Relaxed surfaces of ScIr2Ga7 (I4/mmm)

Miller indices refer to the conventional cell with roughly a = 4.2 Å, c = 19.6 Å. A slab's termination, or an adsorbate's site, needn't be the most stable one. Unless it was free, the lattice is the bulk crystal's, which may come from another functional.

A (103) slab (42 Ga, 12 Ir and 6 Sc atoms), relaxed in RPBE:
60
Lattice="4.2489 0 0 0 23.7652 0 0 0 25.6581" pbc="T T F"
Sc 0 0.201 7.803
Ga 2.124 9.118 7.943
Ga 2.124 2.079 8.147
Ga 0 21.051 8.067
Ga 0 5.412 8.604
Ga 0 13.703 8.791
Ga 2.124 17.349 8.8
Ir 2.124 6.827 9.148
Ga 0 10.784 9.086
Ir 0 2.881 9.24
Ir 0 18.772 9.256
Ga 2.124 22.76 9.308
Ir 2.124 14.846 9.492
Ga 0 8.038 9.801
Ga 2.124 20.002 9.865
Ga 2.124 4.231 10.053
Ga 2.124 12.358 10.141
Ga 0 16.214 10.25
Ga 0 0.682 10.477
Sc 2.124 9.59 11.152
Sc 0 21.546 11.227
Ga 2.124 6.72 11.602
Ga 0 18.638 11.719
Ga 0 3.067 11.912
Ga 0 11.358 12.016
Ga 2.124 14.97 12.045
Ga 2.124 23.265 12.221
Ir 2.124 4.426 12.667
Ga 0 8.459 12.798
Ir 2.124 12.452 12.792
Ir 0 16.359 12.866
Ga 2.124 20.353 12.86
Ir 0 0.62 12.991
Ga 0 5.546 13.437
Ga 0 13.841 13.613
Ga 2.124 17.453 13.642
Ga 2.124 1.979 13.746
Ga 2.124 10.173 13.939
Ga 0 22.091 14.056
Sc 2.124 7.265 14.431
Sc 0 19.221 14.506
Ga 2.124 4.364 15.181
Ga 2.124 12.598 15.408
Ga 0 16.453 15.517
Ga 0 0.815 15.605
Ga 0 8.809 15.793
Ga 2.124 20.773 15.857
Ir 0 13.965 16.166
Ga 0 6.051 16.35
Ir 2.124 2.165 16.418
Ir 2.124 10.039 16.402
Ir 0 21.985 16.51
Ga 2.124 18.027 16.572
Ga 0 11.462 16.858
Ga 2.124 15.108 16.867
Ga 2.124 23.399 17.054
Ga 0 2.967 17.511
Ga 2.124 7.76 17.592
Ga 0 19.693 17.715
Sc 2.124 4.845 17.855

A (103) slab with H added as an adsorbate (84 Ga, 1 H, 24 Ir and 12 Sc atoms), relaxed in RPBE with the first 82 atoms held:
121
Lattice="8.4978 0 0 0 23.7652 0 0 0 25.6581" pbc="T T F"
Sc 0 0.201 6.553
Sc 4.249 0.201 6.553
Ga 2.124 9.118 6.693
Ga 6.373 9.118 6.693
Ga 0 21.051 6.817
Ga 4.249 21.051 6.817
Ga 2.124 2.079 6.897
Ga 6.373 2.079 6.897
Ga 0 5.412 7.354
Ga 4.249 5.412 7.354
Ga 0 13.703 7.541
Ga 4.249 13.703 7.541
Ga 2.124 17.349 7.55
Ga 6.373 17.349 7.55
Ga 0 10.784 7.836
Ga 4.249 10.784 7.836
Ir 2.124 6.827 7.898
Ir 6.373 6.827 7.898
Ir 0 2.881 7.99
Ir 4.249 2.881 7.99
Ir 0 18.772 8.006
Ir 4.249 18.772 8.006
Ga 2.124 22.76 8.058
Ga 6.373 22.76 8.058
Ir 2.124 14.846 8.242
Ir 6.373 14.846 8.242
Ga 0 8.038 8.551
Ga 4.249 8.038 8.551
Ga 2.124 20.002 8.615
Ga 6.373 20.002 8.615
Ga 2.124 4.231 8.803
Ga 6.373 4.231 8.803
Ga 2.124 12.358 8.891
Ga 6.373 12.358 8.891
Ga 0 16.214 9
Ga 4.249 16.214 9
Ga 0 0.682 9.227
Ga 4.249 0.682 9.227
Sc 2.124 9.59 9.902
Sc 6.373 9.59 9.902
Sc 0 21.546 9.977
Sc 4.249 21.546 9.977
Ga 2.124 6.72 10.352
Ga 6.373 6.72 10.352
Ga 0 18.638 10.469
Ga 4.249 18.638 10.469
Ga 0 3.067 10.662
Ga 4.249 3.067 10.662
Ga 0 11.358 10.766
Ga 4.249 11.358 10.766
Ga 2.124 14.97 10.795
Ga 6.373 14.97 10.795
Ga 2.124 23.265 10.971
Ga 6.373 23.265 10.971
Ir 2.124 4.426 11.417
Ir 6.373 4.426 11.417
Ga 0 8.459 11.548
Ga 4.249 8.459 11.548
Ir 2.124 12.452 11.542
Ir 6.373 12.452 11.542
Ir 0 16.359 11.616
Ir 4.249 16.359 11.616
Ga 2.124 20.353 11.61
Ga 6.373 20.353 11.61
Ir 0 0.62 11.741
Ir 4.249 0.62 11.741
Ga 0 5.546 12.187
Ga 4.249 5.546 12.187
Ga 0 13.841 12.363
Ga 4.249 13.841 12.363
Ga 2.124 17.453 12.392
Ga 6.373 17.453 12.392
Ga 2.124 1.979 12.496
Ga 6.373 1.979 12.496
Ga 2.124 10.173 12.689
Ga 6.373 10.173 12.689
Ga 0 22.091 12.806
Ga 4.249 22.091 12.806
Sc 2.124 7.265 13.181
Sc 6.373 7.265 13.181
Sc 0 19.221 13.256
Sc 4.249 19.221 13.256
Ga 2.125 4.362 13.935
Ga 6.373 4.372 13.929
Ga 2.123 12.59 14.145
Ga 6.371 12.614 14.133
Ga 0.002 0.82 14.348
Ga 4.247 0.82 14.348
Ga 4.25 16.443 14.271
Ga 8.495 16.442 14.27
Ga 0.013 8.803 14.542
Ga 4.235 8.799 14.547
Ga 2.124 20.776 14.613
Ga 6.373 20.776 14.613
Ir 0.006 13.95 14.924
Ir 4.241 13.95 14.924
Ga 4.248 6.047 15.091
Ga 0.003 6.05 15.092
Ir 6.372 10.035 15.134
Ir 2.125 2.16 15.177
Ir 6.374 2.168 15.167
Ir 2.123 10.007 15.286
Ga 2.123 18.027 15.312
Ga 6.374 18.029 15.309
Ir 0 21.984 15.258
Ir 4.249 21.983 15.258
Ga 4.267 11.463 15.582
Ga 8.477 11.461 15.585
Ga 2.123 15.095 15.64
Ga 6.372 15.076 15.634
Ga 2.124 23.402 15.811
Ga 6.373 23.406 15.807
Ga 4.253 2.967 16.256
Ga 8.495 2.963 16.259
Ga 6.377 7.782 16.338
Ga 2.123 7.708 16.381
Ga -0.001 19.691 16.467
Ga 4.249 19.69 16.467
Sc 2.124 4.835 16.609
Sc 6.375 4.852 16.59
H 2.135 10.493 16.849

A (103) slab (84 Ga, 24 Ir and 12 Sc atoms), relaxed in RPBE with the first 82 atoms held:
120
Lattice="8.4978 0 0 0 23.7652 0 0 0 25.6581" pbc="T T F"
Sc 0 0.201 6.553
Sc 4.249 0.201 6.553
Ga 2.124 9.118 6.693
Ga 6.373 9.118 6.693
Ga 0 21.051 6.817
Ga 4.249 21.051 6.817
Ga 2.124 2.079 6.897
Ga 6.373 2.079 6.897
Ga 0 5.412 7.354
Ga 4.249 5.412 7.354
Ga 0 13.703 7.541
Ga 4.249 13.703 7.541
Ga 2.124 17.349 7.55
Ga 6.373 17.349 7.55
Ga 0 10.784 7.836
Ga 4.249 10.784 7.836
Ir 2.124 6.827 7.898
Ir 6.373 6.827 7.898
Ir 0 2.881 7.99
Ir 4.249 2.881 7.99
Ir 0 18.772 8.006
Ir 4.249 18.772 8.006
Ga 2.124 22.76 8.058
Ga 6.373 22.76 8.058
Ir 2.124 14.846 8.242
Ir 6.373 14.846 8.242
Ga 0 8.038 8.551
Ga 4.249 8.038 8.551
Ga 2.124 20.002 8.615
Ga 6.373 20.002 8.615
Ga 2.124 4.231 8.803
Ga 6.373 4.231 8.803
Ga 2.124 12.358 8.891
Ga 6.373 12.358 8.891
Ga 0 16.214 9
Ga 4.249 16.214 9
Ga 0 0.682 9.227
Ga 4.249 0.682 9.227
Sc 2.124 9.59 9.902
Sc 6.373 9.59 9.902
Sc 0 21.546 9.977
Sc 4.249 21.546 9.977
Ga 2.124 6.72 10.352
Ga 6.373 6.72 10.352
Ga 0 18.638 10.469
Ga 4.249 18.638 10.469
Ga 0 3.067 10.662
Ga 4.249 3.067 10.662
Ga 0 11.358 10.766
Ga 4.249 11.358 10.766
Ga 2.124 14.97 10.795
Ga 6.373 14.97 10.795
Ga 2.124 23.265 10.971
Ga 6.373 23.265 10.971
Ir 2.124 4.426 11.417
Ir 6.373 4.426 11.417
Ga 0 8.459 11.548
Ga 4.249 8.459 11.548
Ir 2.124 12.452 11.542
Ir 6.373 12.452 11.542
Ir 0 16.359 11.616
Ir 4.249 16.359 11.616
Ga 2.124 20.353 11.61
Ga 6.373 20.353 11.61
Ir 0 0.62 11.741
Ir 4.249 0.62 11.741
Ga 0 5.546 12.187
Ga 4.249 5.546 12.187
Ga 0 13.841 12.363
Ga 4.249 13.841 12.363
Ga 2.124 17.453 12.392
Ga 6.373 17.453 12.392
Ga 2.124 1.979 12.496
Ga 6.373 1.979 12.496
Ga 2.124 10.173 12.689
Ga 6.373 10.173 12.689
Ga 0 22.091 12.806
Ga 4.249 22.091 12.806
Sc 2.124 7.265 13.181
Sc 6.373 7.265 13.181
Sc 0 19.221 13.256
Sc 4.249 19.221 13.256
Ga 2.119 4.363 13.931
Ga 6.379 4.366 13.929
Ga 2.124 12.586 14.158
Ga 6.372 12.588 14.157
Ga 4.251 0.83 14.345
Ga 8.497 0.824 14.346
Ga 0.001 16.447 14.269
Ga 4.246 16.447 14.269
Ga 0 8.819 14.531
Ga 4.248 8.811 14.54
Ga 2.124 20.783 14.613
Ga 6.374 20.776 14.621
Ir 0.001 13.957 14.917
Ir 4.246 13.957 14.917
Ga 4.25 6.053 15.101
Ga 8.497 6.064 15.095
Ir 2.125 2.166 15.173
Ir 6.373 2.175 15.178
Ir 2.124 10.039 15.152
Ir 6.372 10.035 15.15
Ga 2.124 18.038 15.31
Ga 6.373 18.02 15.305
Ir 4.25 21.99 15.258
Ir 8.497 21.992 15.259
Ga 4.25 11.462 15.631
Ga 8.495 11.462 15.63
Ga 2.123 15.095 15.632
Ga 6.372 15.083 15.638
Ga 2.127 23.408 15.814
Ga 6.372 23.412 15.812
Ga 0.004 2.946 16.28
Ga 4.245 2.967 16.267
Ga 6.374 7.746 16.335
Ga 2.124 7.765 16.345
Ga 4.257 19.696 16.466
Ga 8.488 19.697 16.466
Sc 2.118 4.845 16.601
Sc 6.38 4.832 16.597

A (116) slab (35 Ga, 10 Ir and 5 Sc atoms), relaxed in r2SCAN:
50
Lattice="5.8737 0 0 0 13.2338 0 0 0 24.1647" pbc="T T F"
Ga 1.501 1.185 7.256
Ga 4.373 1.185 7.256
Ga 0 3.579 7.589
Sc 2.937 3.557 7.818
Ga 1.396 6.051 7.824
Ga 4.477 6.051 7.824
Ga 1.271 10.303 7.818
Ga 4.603 10.303 7.818
Ir 0 12.536 7.779
Ir 0 8.095 7.924
Ir 2.937 10.324 9.66
Ga 1.523 12.41 9.658
Ga 4.351 12.41 9.658
Ga 2.937 1.582 9.932
Ir 2.937 6.006 9.861
Ga 1.485 8.122 9.932
Ga 4.389 8.122 9.932
Sc 0 1.574 10.041
Ga 1.443 4.048 10.135
Ga 4.431 4.048 10.135
Ga 1.506 10.283 11.724
Ga 4.367 10.283 11.724
Ir 0 8.328 12.026
Ir 0 4 12.139
Ga 1.48 6.164 12.082
Ga 4.394 6.164 12.082
Ga 0 12.781 12.082
Sc 2.937 12.781 12.082
Ga 1.506 2.045 12.441
Ga 4.367 2.045 12.441
Ga 1.443 8.28 14.03
Ga 4.431 8.28 14.03
Sc 0 10.754 14.124
Ga 1.485 4.206 14.232
Ga 4.389 4.206 14.232
Ga 2.937 10.746 14.233
Ir 2.937 6.322 14.304
Ir 2.937 2.004 14.504
Ga 1.523 13.152 14.506
Ga 4.351 13.152 14.506
Ir 0 4.233 16.241
Ga 1.271 2.025 16.347
Ga 4.603 2.025 16.347
Ga 1.396 6.277 16.341
Ga 4.477 6.277 16.341
Sc 2.937 8.772 16.347
Ir 0 13.026 16.386
Ga 0 8.749 16.575
Ga 1.501 11.144 16.909
Ga 4.373 11.144 16.909

A (103) slab (42 Ga, 12 Ir and 6 Sc atoms), relaxed in r2SCAN:
60
Lattice="4.1533 0 0 0 23.3514 0 0 0 25.438" pbc="T T F"
Ga 2.077 8.884 7.647
Sc 0 0.002 7.945
Ga 2.077 1.832 8.305
Ga 0 5.235 8.446
Ga 0 20.531 8.353
Ga 0 10.432 8.62
Ga 0 13.663 8.804
Ir 2.077 6.647 8.884
Ga 2.077 16.813 9.06
Ir 0 2.747 9.305
Ga 0 7.865 9.49
Ga 2.077 11.927 9.54
Ir 0 18.305 9.547
Ga 2.077 22.232 9.511
Ga 2.077 4.195 9.826
Ir 2.077 14.408 9.794
Ga 2.077 19.503 10.085
Ga 0 0.582 10.565
Ga 0 15.873 10.601
Sc 2.077 9.375 10.761
Ga 2.077 6.628 11.31
Sc 0 21.087 11.387
Ga 0 11.175 11.482
Ga 0 2.973 11.875
Ga 0 18.224 11.983
Ir 2.077 12.314 12.153
Ga 2.077 14.898 12.24
Ga 2.077 22.809 12.325
Ir 2.077 4.391 12.399
Ga 0 8.37 12.406
Ir 0 0.636 13.039
Ga 2.077 20.008 13.032
Ga 0 5.569 13.113
Ga 0 13.481 13.198
Ir 0 16.065 13.285
Ga 2.077 10.155 13.454
Ga 2.077 2.055 13.563
Ga 2.077 17.204 13.956
Sc 2.077 7.291 14.051
Ga 0 21.75 14.128
Sc 0 19.004 14.677
Ga 2.077 12.505 14.837
Ga 2.077 4.445 14.873
Ga 0 8.876 15.353
Ga 0 0.833 15.612
Ir 0 13.971 15.644
Ga 0 6.147 15.927
Ir 2.077 10.074 15.891
Ga 0 16.451 15.898
Ga 2.077 20.513 15.948
Ir 2.077 2.28 16.133
Ga 0 11.566 16.378
Ga 2.077 14.715 16.634
Ir 0 21.731 16.554
Ga 2.077 17.947 16.818
Ga 2.077 23.144 16.992
Ga 0 3.195 17.133
Ga 2.077 7.848 17.085
Sc 2.077 5.025 17.493
Ga 0 19.494 17.791

A (103) slab (70 Ga, 20 Ir and 10 Sc atoms), relaxed in r2SCAN:
100
Lattice="4.1533 0 0 0 23.3514 0 0 0 32.4633" pbc="T T F"
Sc 0 0.187 7.711
Ga 2.077 8.981 8.03
Ga 0 20.691 8.004
Ga 2.077 2.066 8.145
Ga 0 5.353 8.657
Ga 0 13.406 8.835
Ga 2.077 17.015 8.751
Ga 0 10.537 9.07
Ir 0 2.873 9.22
Ir 2.077 6.731 9.213
Ir 0 18.448 9.177
Ga 2.077 22.359 9.215
Ir 2.077 14.548 9.46
Ga 2.077 19.665 9.74
Ga 0 7.92 9.836
Ga 2.077 12.075 10.005
Ga 2.077 4.208 10.067
Ga 0 15.954 10.109
Ga 0 0.684 10.35
Sc 2.077 9.444 11.112
Sc 0 21.187 11.054
Ga 2.077 6.66 11.635
Ga 0 18.375 11.608
Ga 0 3.072 11.827
Ga 0 11.187 11.932
Ga 2.077 14.764 11.958
Ga 2.077 22.886 12.045
Ir 2.077 12.312 12.593
Ir 2.077 4.417 12.655
Ir 0 16.14 12.684
Ga 2.077 20.051 12.722
Ir 0 0.648 12.792
Ga 0 8.374 12.763
Ga 0 5.549 13.396
Ga 2.077 17.254 13.407
Ga 0 13.63 13.547
Ga 2.077 1.981 13.586
Ga 2.077 10.141 13.832
Ga 0 21.755 13.824
Sc 2.077 7.283 14.472
Sc 0 18.921 14.463
Ga 2.077 4.445 15.137
Ga 2.077 12.528 15.246
Ga 0 16.071 15.151
Ga 0 0.844 15.39
Ga 0 9.008 15.578
Ga 2.077 20.603 15.575
Ir 2.077 2.21 16.19
Ga 0 6.155 16.224
Ir 0 13.809 16.155
Ga 2.077 17.792 16.239
Ir 2.077 10.137 16.308
Ir 0 21.736 16.274
Ga 0 3.344 16.889
Ga 2.077 14.939 16.886
Ga 2.077 23.102 17.073
Ga 0 11.418 17.217
Ga 2.077 7.875 17.312
Ga 0 19.501 17.326
Sc 2.077 5.025 18
Sc 0 16.663 17.991
Ga 2.077 2.191 18.64
Ga 0 13.805 18.631
Ga 2.077 10.316 18.917
Ga 0 21.965 18.877
Ga 0 6.692 19.056
Ga 2.077 18.398 19.067
Ga 0 3.895 19.741
Ga 2.077 15.572 19.701
Ir 2.077 23.298 19.671
Ir 2.077 7.806 19.78
Ir 0 19.529 19.808
Ir 0 11.634 19.87
Ga 0 1.06 20.418
Ga 0 9.182 20.506
Ga 2.077 12.76 20.532
Ga 2.077 20.875 20.637
Ga 0 17.286 20.829
Ga 2.077 5.571 20.855
Sc 2.077 2.76 21.409
Sc 0 14.502 21.351
Ga 2.077 23.263 22.113
Ga 2.077 7.992 22.354
Ga 0 19.738 22.396
Ga 0 11.871 22.458
Ga 2.077 16.027 22.627
Ga 0 4.281 22.724
Ir 0 9.399 23.003
Ga 0 1.587 23.248
Ir 2.077 21.073 23.243
Ir 2.077 5.499 23.286
Ir 0 17.215 23.25
Ga 2.077 13.41 23.393
Ga 2.077 10.54 23.629
Ga 0 6.931 23.712
Ga 2.077 18.593 23.806
Ga 0 21.88 24.318
Ga 0 14.966 24.433
Ga 2.077 3.255 24.459
Sc 2.077 0.408 24.752

A (314) slab (63 Ga, 18 Ir and 9 Sc atoms), relaxed in r2SCAN:
90
Lattice="10.3021 0 0 1.6744 13.0268 0 0 0 26.3233" pbc="T T F"
Ga 5.945 13.007 7.942
Ga 1.638 3.45 8.046
Ga 10.19 8.03 7.967
Ga 9.132 12.986 8
Ga 8 6.342 8.083
Sc 9.784 1.475 8.243
Ir 3.277 5.331 8.312
Ir 7.483 11.234 8.473
Ga 3.695 7.781 8.56
Ga 2.6 12.087 8.69
Ga 5.517 9.735 8.827
Ir 2.348 1.139 8.877
Ga 4.06 3.005 9.007
Ga 1.097 5.967 8.989
Ga 9.404 4.149 9.189
Ga 8.023 8.897 9.21
Ga 7.277 2.326 9.27
Sc 10.335 10.651 9.257
Ir 6.099 7.227 9.504
Ir 3.248 10.028 9.909
Ga 1.41 8.423 10.338
Ga 4.847 12.086 10.278
Ga 4.505 5.391 10.397
Ga 7.21 5.092 10.53
Ga 8.751 0.193 10.632
Ga 0.745 1.848 10.61
Ga 7.916 11.713 10.726
Sc 9.467 6.751 10.823
Ir 5.649 3.197 10.913
Ga 3.503 1.639 11.328
Ga 4.278 8.096 11.327
Ir 2.363 6.337 11.396
Ga 1.659 11.068 11.612
Ga 0.691 4.54 11.714
Ga 7.024 7.715 11.768
Ga 9.465 9.431 11.816
Ga 6.348 1.146 12.05
Sc 8.677 2.873 12.053
Ir 6.21 12.503 12.377
Ga 4.31 10.647 12.493
Ga 3.459 4.208 12.611
Ir 1.518 2.489 12.832
Ga 10.166 0.659 13.098
Ga 11.067 7.206 13.076
Ga 6.188 3.818 13.248
Ga 8.628 5.512 13.162
Ga 7.09 10.366 13.225
Sc 9.465 12.025 13.162
Ir 5.435 8.535 13.491
Ga 3.495 6.816 13.712
Ga 2.643 0.377 13.83
Ir 2.417 11.548 13.946
Sc 8.579 8.151 14.27
Ga 10.908 9.878 14.273
Ga 7.791 1.594 14.507
Ga 10.231 3.309 14.555
Ga 6.262 6.484 14.609
Ga 6.968 12.983 14.711
Ir 4.59 4.687 14.927
Ga 2.675 2.928 14.997
Ga 3.45 9.385 14.996
Ir 1.304 7.827 15.411
Sc 7.788 4.273 15.501
Ga 11.014 12.338 15.597
Ga 6.208 9.176 15.714
Ga 8.504 10.831 15.692
Ga 10.046 5.932 15.793
Ga 2.448 5.633 15.926
Ga 5.543 2.601 15.985
Ga 3.781 11.965 16.045
Ir 3.706 0.996 16.415
Ir 0.854 3.797 16.819
Sc 6.92 0.373 17.067
Ga 9.232 2.127 17.113
Ga 7.851 6.875 17.135
Ga 9.978 8.698 17.053
Ga 5.856 5.057 17.335
Ga 2.894 8.019 17.316
Ir 4.605 9.885 17.446
Ga 1.437 1.29 17.497
Ga 6.028 11.964 17.634
Ga 3.258 3.243 17.763
Ir 11.447 12.817 17.85
Ir 3.676 5.693 18.011
Sc 7.471 9.549 18.08
Ga 9.256 4.682 18.241
Ga 5.316 7.575 18.277
Ga 9.798 11.065 18.323
Ga 7.065 2.994 18.357
Ga 2.682 11.043 18.381

A (105) slab (56 Ga, 16 Ir and 8 Sc atoms), relaxed in r2SCAN:
80
Lattice="8.3067 0 0 -2.0767 14.3291 0 0 0 26.3488" pbc="T T F"
Ga 0.001 6.936 7.793
Ga 4.143 9.754 7.863
Ga -0.001 9.605 7.97
Ga 6.222 13.218 8.546
Ga 6.147 8.132 8.64
Ga 2.075 13.201 8.575
Ga 2.04 2.502 8.687
Ga 6.253 2.503 8.685
Ga 2.149 8.124 8.668
Ir 2.074 10.66 8.739
Ir 6.224 10.672 8.702
Sc 1.924 5.285 8.993
Sc 6.374 5.285 8.979
Ir 2.073 0.104 9.334
Ir 6.225 0.113 9.341
Ga -0.011 11.83 9.653
Ga 4.157 11.834 9.708
Ga 4.145 6.741 9.986
Ga 4.148 1.146 10.199
Ga 4.146 3.87 10.202
Ga -0.003 1.085 10.264
Ga -0.002 3.766 10.346
Ga 0.003 6.76 10.505
Ir 6.131 7.615 11.23
Ga 2.097 10.152 11.189
Ga 6.213 10.15 11.153
Ir 2.177 7.621 11.269
Ga 0.02 13.746 11.675
Ga 4.129 13.777 11.686
Sc 2.083 2.289 11.84
Sc 6.216 2.299 11.834
Ga 2.136 5.196 11.78
Ga 6.164 5.192 11.756
Ir -0.002 11.286 12.173
Ir 4.161 11.338 12.213
Ga -0.009 8.686 12.491
Ga 4.165 8.725 12.526
Ga 0.001 0.784 13.179
Ga 4.153 0.787 13.17
Ga 0.009 3.704 13.167
Ga 4.139 3.675 13.189
Ga 2.068 12.197 13.181
Ga 6.244 12.225 13.16
Ga 6.218 7.175 13.823
Ga 2.085 7.215 13.858
Ir 6.223 4.563 14.136
Ir 2.079 4.614 14.176
Sc -0.007 13.612 14.508
Sc 4.168 13.602 14.515
Ga -0.059 10.704 14.569
Ga 4.22 10.709 14.593
Ga 6.255 2.123 14.662
Ga 2.057 2.154 14.674
Ir -0.1 8.279 15.079
Ir 4.252 8.285 15.119
Ga -0.02 5.749 15.16
Ga 4.17 5.75 15.196
Ga 2.073 9.14 15.844
Ga 2.078 12.134 16.002
Ga 4.156 0.486 16.085
Ga 6.238 12.031 16.147
Ga 0.005 0.426 16.15
Ga 6.238 9.159 16.362
Ga 6.227 4.067 16.641
Ga 2.087 4.07 16.696
Ir 2.08 1.467 17.015
Ir 6.235 1.459 17.008
Sc 0.153 10.616 17.356
Sc 4.009 10.616 17.37
Ir 0.002 5.24 17.61
Ir 4.159 5.228 17.647
Ga -0.072 7.777 17.681
Ga 4.236 7.769 17.709
Ga 0.037 13.398 17.661
Ga 4.13 13.397 17.664
Ga 0.002 2.7 17.773
Ga 4.161 2.683 17.803
Ga 2.078 6.295 18.378
Ga 6.24 6.147 18.486
Ga 2.076 8.965 18.556

A (101) slab (21 Ga, 6 Ir and 3 Sc atoms), relaxed in r2SCAN with the first 10 atoms held:
30
Lattice="4.1533 0 0 -2.0767 10.0907 0 0 0 26.493" pbc="T T F"
Ga 2.077 6.831 11.514
Ga 0 8.809 11.93
Ga 0 0.695 12.346
Ga 0 3.549 12.946
Ir 2.077 5.104 13.273
Ga 0 6.404 13.547
Sc 2.077 8.381 13.962
Ga 2.077 0.268 14.378
Ir 0 1.568 14.652
Ga 2.077 3.122 14.979
Ga 2.073 7.988 7.392
Ga 0.001 9.81 7.841
Ga 0.002 1.406 8.171
Ga -0.002 4.616 9.134
Ir 2.075 6.117 9.182
Ga -0.002 7.434 9.344
Sc 2.075 9.244 10.091
Ga 2.076 1.137 10.239
Ir -0.001 2.471 10.505
Ga 2.076 4.026 10.872
Ga 2.075 5.896 15.611
Ga 0.001 7.876 16.016
Ga 2.074 9.865 16.378
Ga -0.001 2.633 17.006
Ir 2.076 4.169 17.375
Ga 0 5.358 18.023
Sc 2.077 7.42 17.956
Ir 0 0.514 18.625
Ga 2.078 1.986 18.658
Ga -0.001 9.259 18.796

A (219) slab (56 Ga, 16 Ir and 8 Sc atoms), relaxed in r2SCAN with the first 29 atoms held:
80
Lattice="9.2871 0 0 -2.7861 12.9372 0 0 0 26.1296" pbc="T T F"
Ga 4.644 3 10.994
Ir 2.786 11.581 11.032
Ga 5.572 5.742 11.107
Ga 4.644 9.769 11.349
Ga 6.501 0.858 11.591
Sc 7.43 3.6 11.703
Ga -0.929 6.342 11.815
Ga -1.857 10.369 12.058
Ga 0 1.458 12.3
Ga 0.929 4.2 12.412
Ir 0 8.556 12.375
Ir -0.929 12.781 12.449
Ga 1.857 6.942 12.524
Ga 0.929 10.969 12.766
Ga 2.786 2.058 13.009
Sc 3.715 4.8 13.121
Ga 4.644 7.542 13.233
Ga 3.715 11.569 13.475
Ga 5.572 2.658 13.718
Ga 6.501 5.4 13.83
Ir 5.572 9.757 13.793
Ir 7.43 1.044 13.867
Ga 7.43 8.143 13.942
Ga 6.501 12.169 14.184
Ga 8.358 3.258 14.426
Sc 0 6 14.539
Ga 0.929 8.743 14.651
Ga 0 12.769 14.893
Ga 1.857 3.858 15.135
Ga 0.999 2.447 7.42
Sc -2.64 12.69 7.69
Ga -0.813 10.496 7.954
Ga 3.798 3.158 8.059
Ga 2.889 0.487 8.151
Ir 1.862 4.651 8.242
Ga 0.132 6.611 8.164
Ir 1.044 8.972 8.491
Ga 2.682 7.024 8.592
Ga 1.797 11.336 8.626
Ga 6.331 3.966 8.791
Sc 5.573 1.16 8.978
Ga 4.488 11.745 9.197
Ga 5.742 8.002 9.445
Ga 8.329 1.716 9.478
Ir 7.424 6.076 9.54
Ir 6.53 10.375 9.539
Ga -0.144 4.279 9.561
Ga -0.934 8.55 9.986
Ga -1.831 12.551 10.22
Sc 1.858 2.388 10.387
Ga 2.807 5.053 10.449
Ga 1.893 9.212 10.785
Ga 3.7 0.235 10.859
Ir 3.714 7.372 10.888
Ga 2.753 6.627 15.227
Ir 3.714 2.233 15.341
Ir 1.792 10.965 15.261
Ga 3.729 9.432 15.397
Ga 5.542 0.392 15.517
Ga 4.586 4.545 15.802
Sc 5.543 7.209 15.824
Ga 6.501 9.842 16.229
Ga 8.314 1.127 16.288
Ir -1.949 12.168 16.53
Ga 1.661 1.606 16.736
Ir -0.009 3.542 16.706
Ga 7.533 5.314 16.657
Ga -0.919 7.868 16.828
Ga -0.117 10.578 16.899
Sc 1.836 8.431 17.252
Ga 1.033 5.671 17.461
Ga 4.776 2.512 17.602
Ga 2.644 11.247 17.675
Ir 6.416 0.594 17.833
Ga 5.348 11.762 17.917
Ir 5.547 4.91 17.994
Ga 7.296 2.999 18.119
Ga 3.576 6.381 18.123
Ga 4.495 9.08 18.082
Ga 6.306 7.199 18.748

A (103) slab (21 Ga, 6 Ir and 3 Sc atoms), relaxed in r2SCAN with the first 10 atoms held:
30
Lattice="4.1533 0 0 -2.0767 11.6757 0 0 0 24.7598" pbc="T T F"
Ga 2.077 2.21 10.963
Ga 2.077 10.311 11.163
Ga 0 6.736 11.363
Ga 0 3.919 12.041
Ir 0 11.654 12.01
Ir 2.077 7.86 12.072
Ga 0 1.102 12.719
Ga 0 9.203 12.919
Ga 2.077 5.628 13.119
Sc 2.077 2.811 13.797
Ga 2.077 4.611 7.382
Ga 0 0.965 8.018
Ga 0 8.941 8.13
Ir 2.077 2.337 8.532
Ga 0 6.186 8.466
Ir 2.077 10.146 8.688
Ga 0 3.521 9.166
Ga 0 11.516 9.396
Ga 2.077 7.737 9.475
Sc 2.077 5.032 10.424
Ga 0 11.624 14.447
Ga 2.077 8.059 14.671
Ga 0 4.311 15.04
Ir 0 9.407 15.511
Ga 0 1.607 15.596
Ir 2.077 5.519 15.563
Ga 0 6.934 16.041
Ga 2.077 10.225 16.564
Ga 2.077 3.293 16.793
Sc 2.077 0.42 17.081
